Relaxed structures: amorphous La55Ba45 oxide

A learned potential made each cell by melting and quenching, and DFT then relaxed it at 0 K.

A cell of the glass, with its volume free (Ba20La24O56), relaxed in r2SCAN+rVV10:
100
Lattice="12.6464 0 0 0 12.6464 0 0 0 12.6464" pbc="T T T"
O 3.534 11.663 0.046
Ba 10.957 5.524 0.533
Ba 4.835 1.157 0.566
La 1.631 8.229 0.74
O 7.959 6.223 0.832
La 1.342 12.133 0.899
Ba 7.655 3.522 0.966
O 11.889 7.792 1.028
O 6.599 11.77 1.044
Ba 5.252 6.156 1.147
O 12.413 3.676 1.317
La 4.719 10.205 1.332
O 9.642 2.106 1.43
Ba 8.05 9.15 1.446
O 2.658 1.388 1.848
O 5.058 3.686 1.821
O 12.337 0.797 2.041
Ba 2.065 3.813 2.279
O 9.934 10.596 2.329
O 0.65 10.213 2.409
Ba 8.424 0.051 2.637
O 3.149 8.208 2.769
La 11.35 8.873 2.966
O 10.585 5.173 3.118
La 11.134 2.873 3.165
O 6.053 9.337 3.167
O 3.753 11.393 3.204
La 8.459 5.809 3.603
O 6.034 5.958 3.648
O 9.242 7.999 3.603
O 7.796 3.379 3.732
La 2.79 0.846 4.048
Ba 11.626 12.044 3.999
La 5.515 3.722 4.151
La 1.975 9.781 4.198
O 3.331 3.013 4.482
La 4.771 7.667 4.49
O 0.196 3.581 4.735
La 5.436 11.029 4.829
O 0.16 8.425 4.965
O 7.614 11.67 4.994
O 10.566 1.493 5.129
O 1.299 11.987 5.1
Ba 11.891 5.861 5.247
La 8.481 9.325 5.296
O 10.459 10.472 5.694
O 4.373 0.247 5.867
O 8.797 5.603 5.935
O 3.622 9.679 6.023
O 6.316 8.697 6.078
Ba 8.523 3.066 6.222
O 4.042 6.221 6.155
O 5.952 3.538 6.614
La 12.24 2.3 6.655
Ba 3.402 3.725 7.001
Ba 9.209 12.327 7.069
Ba 6.509 6.111 7.193
La 11.7 9.294 7.245
La 2.333 11.901 7.215
Ba 2.117 7.463 7.299
O 9.377 8.325 7.306
O 10.999 4.042 7.639
O 12.152 6.99 7.781
La 5.657 0.585 7.903
O 1.419 1.355 7.965
La 5.21 9.441 8.043
O 10.883 1.192 8.131
La 9.928 6.145 8.11
O 0.953 10.384 8.201
O 7.064 11.135 8.398
O 4.187 11.523 8.596
O 7.668 1.643 8.72
O 3.542 8.278 9.149
O 10.532 10.422 9.079
O 4.501 2.111 9.185
O 2.507 5.129 9.171
O 6.723 7.791 9.221
La 8.463 9.44 9.209
O 8.218 4.79 9.335
La 9.869 2.711 9.535
Ba 12.149 12.283 9.678
La 6.308 3.41 9.893
Ba 2.171 2.381 10.138
Ba 0.119 5.618 10.058
O 10.129 6.965 10.386
Ba 2.809 10.359 10.584
La 3.707 6.58 10.666
O 10.121 0.846 10.994
O 11.379 3.677 11.002
La 7.836 6.682 11.069
Ba 7.856 12.53 11.162
O 5.727 5.374 11.25
O 8.38 9.108 11.53
O 0.822 0.74 11.63
Ba 11.082 9.159 11.564
O 6.818 2.125 11.666
O 1.772 6.375 11.978
O 0.837 9.992 12.074
O 3.926 8.425 12.406
La 11.55 1.875 12.632

A cell of the glass, with its volume free (Ba20La24O56), relaxed in r2SCAN+rVV10:
100
Lattice="12.7996 0 0 0 12.7996 0 0 0 12.7996" pbc="T T T"
O 6.605 5.445 0.197
O 2.761 9.079 0.156
O 12.401 12.365 0.159
O 12.362 7.873 0.328
Ba 11.345 1.96 0.423
O 1.485 5.509 0.467
La 11.671 5.699 0.469
O 3.88 3.485 0.636
O 1.356 2.188 0.844
O 6.104 0.863 0.958
O 2.74 12.306 1.008
O 9.477 6.514 1.193
O 8.776 11.259 1.375
O 5.849 10.051 1.526
O 9.009 3.225 1.617
La 1.559 7.715 1.689
Ba 6.715 7.376 1.805
Ba 6.02 3.407 2.029
Ba 10.428 8.833 2.024
La 0.8 0.3 2.186
La 3.767 10.704 2.359
Ba 8.946 0.909 2.588
La 2.324 3.839 2.555
O 11.753 4.845 2.615
O 11.407 0.865 3.021
La 9.283 4.953 3.145
O 12.561 8.566 3.327
O 2.795 8.839 3.328
La 7.279 10.814 3.274
O 2.028 6.035 3.453
O 7.015 5.536 3.554
O 8.221 8.766 3.557
O 1.328 2.059 3.821
O 1.905 11.742 3.768
O 4.279 3.298 3.87
O 5.157 11.523 4.089
La 12.521 6.306 4.351
O 8.475 12.299 4.643
La 11.936 2.321 4.712
Ba 3.508 0.892 4.807
O 9.612 3.102 4.774
La 1.107 9.868 4.816
O 10.167 6.427 4.912
La 3.288 7.3 5.12
Ba 10.559 11.224 5.492
Ba 5.746 4.83 5.598
La 8.138 7.698 5.647
O 12.499 4.47 5.927
O 1.025 7.54 5.892
O 5.672 7.767 5.971
O 3.091 9.515 6.145
O 11.173 0.784 6.364
Ba 8.537 1.31 6.41
Ba 5.382 10.443 6.363
La 10.145 4.699 6.589
O 7.976 5.553 6.686
O 9.022 9.534 6.77
O 0.212 10.655 6.913
O 3.257 5.937 7.015
O 3.069 0.917 7.356
La 0.857 5.912 7.686
Ba 0.609 0.225 7.774
O 11.286 5.948 8.146
Ba 11.108 8.541 8.25
La 2.062 9.68 8.189
O 8.995 3.084 8.276
Ba 3.425 3.411 8.326
O 6.48 0.127 8.373
La 4.995 7.215 8.366
O 5.487 4.934 8.569
O 4.513 9.979 8.896
La 7.735 5.088 8.993
O 0.795 7.949 8.955
Ba 7.7 10.358 9.127
O 7.157 7.371 9.191
La 4.212 12.676 9.234
O 1.947 11.626 9.444
O 1.506 4.607 9.633
Ba 11.194 3.776 9.739
La 7.926 1.501 9.941
O 9.967 9.53 10.214
O 3.969 7.303 10.482
O 3.47 1.962 10.58
O 6.936 3.403 10.75
O 9.509 5.401 10.791
O 8.238 12.231 10.917
Ba 1.513 7.133 11.149
O 9.668 2.218 11.305
La 4.599 9.397 11.324
Ba 4.895 4.861 11.389
Ba 8.659 7.747 11.401
O 6.803 9.521 11.54
O 4.68 11.911 11.462
La 1.722 3.586 11.875
O 12.247 3.887 11.948
Ba 1.47 11.153 11.925
Ba 10.333 11.324 11.909
La 8.457 4.136 12.365
La 6.852 11.637 12.708
La 4.013 1.132 12.767

A cell of the glass, with its volume free (Ba20La24O56), relaxed in r2SCAN+rVV10:
100
Lattice="12.6446 0 0 0 12.6446 0 0 0 12.6446" pbc="T T T"
O 9.279 1.924 0.04
O 10.683 4.608 0.062
La 11.327 0.821 0.248
O 6.906 4.965 0.203
O 3.194 5.327 0.179
La 10.73 6.978 0.176
O 4.513 1.612 0.257
O 0.303 6.934 0.316
La 0.743 9.967 0.529
Ba 0.637 4.329 0.802
Ba 4.461 10.358 0.79
La 4.785 3.952 0.892
La 2.198 1.2 1.012
O 11.139 9.148 0.991
La 9.07 10.401 1.057
O 2.209 11.624 1.519
O 6.862 11.27 1.6
Ba 8.773 3.776 1.748
O 10.626 11.999 1.982
O 12.577 1.743 2.132
Ba 6.702 7.333 2.111
Ba 2.248 7.198 2.164
O 3.07 2.913 2.338
O 5.004 5.261 2.833
O 0.86 9.304 2.795
O 8.756 9.299 3.125
O 4.744 8.933 3.166
Ba 5.051 1.227 3.322
O 0.882 4.793 3.285
O 7.251 2.47 3.433
La 11.239 8.934 3.382
O 8.184 5.63 3.464
La 11.887 12.427 3.832
La 6.719 10.524 3.859
La 3.157 4.395 4.107
Ba 2.471 10.97 4.2
La 0.176 2.837 4.307
O 11.463 6.934 4.353
O 4.791 11.792 4.586
La 6.418 4.476 4.659
O 1.329 0.758 4.774
O 2.582 6.621 4.843
O 10.874 1.497 5.012
O 11.558 10.515 5.057
La 8.563 1.555 5.245
La 9.621 5.764 5.21
O 4.607 2.875 5.295
La 4.322 8.131 5.306
O 7.764 12.066 5.417
La 0.485 6.004 5.668
O 6.336 9.294 5.873
O 1.745 3.839 5.957
O 8.191 3.949 6.029
O 11.401 4.343 5.98
O 5.501 6.139 6.152
Ba 9.287 10.172 6.516
O 2.982 9.488 6.621
La 2.714 1.62 6.83
O 9.423 7.341 6.931
Ba 5.635 11.497 7.017
Ba 0.324 9.539 7.101
La 11.226 2.466 7.544
O 8.94 1.637 7.578
Ba 3.57 5.223 7.566
Ba 7.027 7.609 7.615
O 12.636 7.042 7.734
O 0.709 1.827 8.026
Ba 7.034 3.327 8.313
O 3.304 12.441 8.256
O 10.699 11.245 8.395
O 3.697 2.905 8.577
La 10.624 6.13 8.565
O 7.567 10.371 8.693
O 11.531 4.086 9.24
Ba 3.246 10.085 9.243
La 8.874 12.631 9.281
O 0.768 9.878 9.555
Ba 0.271 12.498 9.642
O 8.559 4.985 9.662
O 2.797 6.082 9.714
Ba 1.437 3.57 9.868
O 6.015 7.413 9.929
O 10.707 1.33 10.038
O 7.055 1.401 9.974
Ba 4.49 1.012 10.238
Ba 0.825 7.45 10.352
O 10.81 7.249 10.522
Ba 10.705 9.869 10.503
La 6.862 9.808 10.83
La 9.904 3.347 10.88
O 5.07 11.138 10.933
La 7.589 6.45 11.276
La 4.042 7.053 11.449
O 8.59 11.369 11.463
O 0.962 1.956 11.859
O 12.173 11.551 11.977
O 2.643 8.808 12.098
O 8.632 8.312 12.284
Ba 7.088 0.667 12.569
O 5.707 8.191 12.57

A cell of the glass, with its volume free (Ba20La24O56), relaxed in r2SCAN+rVV10:
100
Lattice="12.6252 0 0 0 12.6252 0 0 0 12.6252" pbc="T T T"
O 8.135 2.043 0.224
Ba 6.923 4.314 0.161
Ba 10.137 10.133 0.273
Ba 1.166 4.112 0.411
O 0.124 10.104 0.395
O 7.63 10.772 0.641
O 4.712 9.181 0.848
O 7.354 6.74 0.937
La 0.113 7.679 0.928
O 5.542 0.31 0.97
O 11.884 2.215 1.1
O 2.266 12.024 1.344
O 2.97 2.681 1.683
O 2.815 5.924 1.876
La 9.422 6.377 1.872
La 5.797 10.912 1.975
O 11.965 5.455 2.072
O 10.817 8.361 2.354
Ba 7.356 1.672 2.742
O 1.398 8.59 2.838
La 0.759 10.707 2.773
La 3.381 0.765 2.909
O 5.994 3.569 2.924
La 11.33 3.464 2.974
O 9.238 4.05 2.992
La 3.873 4.279 3.196
Ba 3.882 8.028 3.171
O 5.344 0.125 4.025
O 11.449 10.999 4.047
Ba 0.708 6.371 4.059
O 5.852 9.843 4.088
O 8.792 7.119 4.185
O 2.301 11.569 4.445
O 5.424 6.312 4.53
La 10.392 8.924 4.532
O 3.347 2.365 4.652
Ba 7.526 4.687 4.812
O 2.581 5.13 5.125
O 12.167 3.749 5.16
La 6.952 8.145 5.179
O 7.693 2.059 5.546
La 4.323 11.048 5.561
O 12.033 7.875 5.709
Ba 8.039 12.059 5.669
La 5.258 1.915 5.996
O 3.685 8.524 6.03
Ba 12.14 12.321 6.108
La 1.665 3.133 6.223
O 8.604 9.524 6.269
La 4.185 6.069 6.44
Ba 10.091 2.665 6.585
Ba 1.283 9.377 6.652
O 5.895 12.409 6.907
O 5.571 4.173 7.006
O 9.936 0.218 7.075
Ba 11.317 5.923 7.092
O 6.319 7.741 7.38
O 0.342 1.666 7.481
O 8.946 4.787 7.551
O 3.467 1.711 7.655
O 3.499 10.969 7.738
O 1.148 4.561 8.047
O 0.064 11.287 8.403
La 7.093 5.793 8.539
La 4.261 8.708 8.466
La 1.992 0.068 8.727
La 8.151 9.408 8.681
O 1.965 8.431 8.831
Ba 7.667 2.329 8.931
O 4.052 6.359 8.892
La 5.375 12.041 9.153
O 11.911 6.873 9.283
La 12.566 2.998 9.433
Ba 4.229 3.624 9.365
La 10.281 12.332 9.393
O 7.91 12.232 9.518
O 10.234 2.233 9.583
La 1.632 6.267 9.695
O 5.966 9.794 9.727
O 8.258 7.374 9.809
O 9.928 10.053 9.965
Ba 12.367 9.231 10.111
O 6.613 4.364 10.213
O 5.784 1.329 10.48
O 3.357 11.98 10.521
O 1.169 1.466 10.571
La 10.212 6.118 10.767
O 11.929 4.38 11.13
O 2.774 4.65 11.159
O 10.188 0.067 11.773
O 1.704 7.574 11.809
La 7.486 0.133 11.899
Ba 6.957 8.556 11.989
Ba 3.749 1.379 12.057
La 10.239 2.656 12.079
Ba 2.75 10.136 12.16
O 10.763 7.649 12.269
Ba 3.926 6.513 12.379
Ba 0.194 0.205 12.531
O 9.364 4.776 12.497
